Relaxed structures from a DFT study of gaseous Ir(acac)3; name: tris(acetylacetonato)iridium

They can include metastable forms and fragments. An ion may have rearranged or come apart. Learned potentials proposed many of the starting structures.

The cation of Ir(acac)3 (15 C, 21 H, 1 Ir and 6 O atoms, charge +1, doublet), relaxed in ωB97X-D3(BJ):
43
pbc="F F F"
Ir 0.191 -0.064 0.24
C 0.12 1.03 -3.856
C -0.385 0.673 -2.489
O 0.547 0.469 -1.626
C -1.762 0.584 -2.239
C -2.382 0.243 -1.027
C -3.878 0.215 -0.918
O -1.774 -0.064 0.064
H 0.807 1.886 -3.776
H 0.699 0.181 -4.253
H -0.694 1.271 -4.55
H -2.423 0.803 -3.077
H -4.194 0.975 -0.185
H -4.369 0.41 -1.879
H -4.195 -0.765 -0.53
C 0.719 4.085 0.743
C 1.099 2.643 0.592
O 0.104 1.821 0.745
C 2.416 2.262 0.36
C 2.901 0.934 0.398
C 4.374 0.659 0.363
O 2.165 -0.104 0.503
H 1.572 4.756 0.586
H -0.082 4.326 0.028
H 0.312 4.242 1.754
H 3.157 3.056 0.274
H 4.646 0.04 1.231
H 4.969 1.58 0.362
H 4.602 0.072 -0.541
C -0.494 -4.161 -0.455
C -0.383 -2.881 0.317
O 0.227 -1.932 -0.329
C -0.859 -2.777 1.62
C -0.627 -1.686 2.489
C -0.986 -1.779 3.941
O -0.076 -0.589 2.143
H -1.034 -4.935 0.104
H 0.519 -4.522 -0.693
H -1.005 -3.966 -1.41
H -1.333 -3.659 2.049
H -1.742 -1.011 4.167
H -0.096 -1.55 4.547
H -1.375 -2.768 4.211

The anion of Ir(acac)3 (15 C, 21 H, 1 Ir and 6 O atoms, charge -1, doublet), relaxed in ωB97X-D3(BJ):
43
pbc="F F F"
Ir -0.029 0.093 0.207
C 1.724 -0.27 -3.671
C 1.236 0.366 -2.386
O 0.848 -0.468 -1.52
C 1.256 1.772 -2.268
C 0.848 2.531 -1.151
C 0.963 4.042 -1.215
O 0.38 2.09 -0.064
H 2.115 0.468 -4.386
H 2.507 -1.006 -3.434
H 0.885 -0.817 -4.129
H 1.629 2.328 -3.129
H 1.447 4.39 -2.139
H 1.533 4.398 -0.344
H -0.048 4.475 -1.15
C -1.437 0.785 4.19
C -0.486 0.484 3.048
O -1.013 0.578 1.904
C 0.85 0.141 3.349
C 1.87 -0.163 2.424
C 3.253 -0.497 2.948
O 1.769 -0.188 1.166
H -0.936 0.785 5.168
H -1.911 1.763 4.015
H -2.236 0.026 4.191
H 1.119 0.11 4.406
H 3.504 -1.527 2.649
H 3.324 -0.41 4.042
H 3.99 0.173 2.478
C -1.119 -4.003 -0.023
C -1.229 -2.512 -0.204
O -0.405 -1.83 0.598
C -2.111 -1.944 -1.133
C -2.329 -0.589 -1.413
C -3.329 -0.141 -2.446
O -1.715 0.435 -0.809
H -0.093 -4.353 -0.252
H -1.825 -4.546 -0.672
H -1.322 -4.29 1.027
H -2.702 -2.653 -1.724
H -4.094 0.52 -1.995
H -2.836 0.45 -3.243
H -3.843 -0.996 -2.913
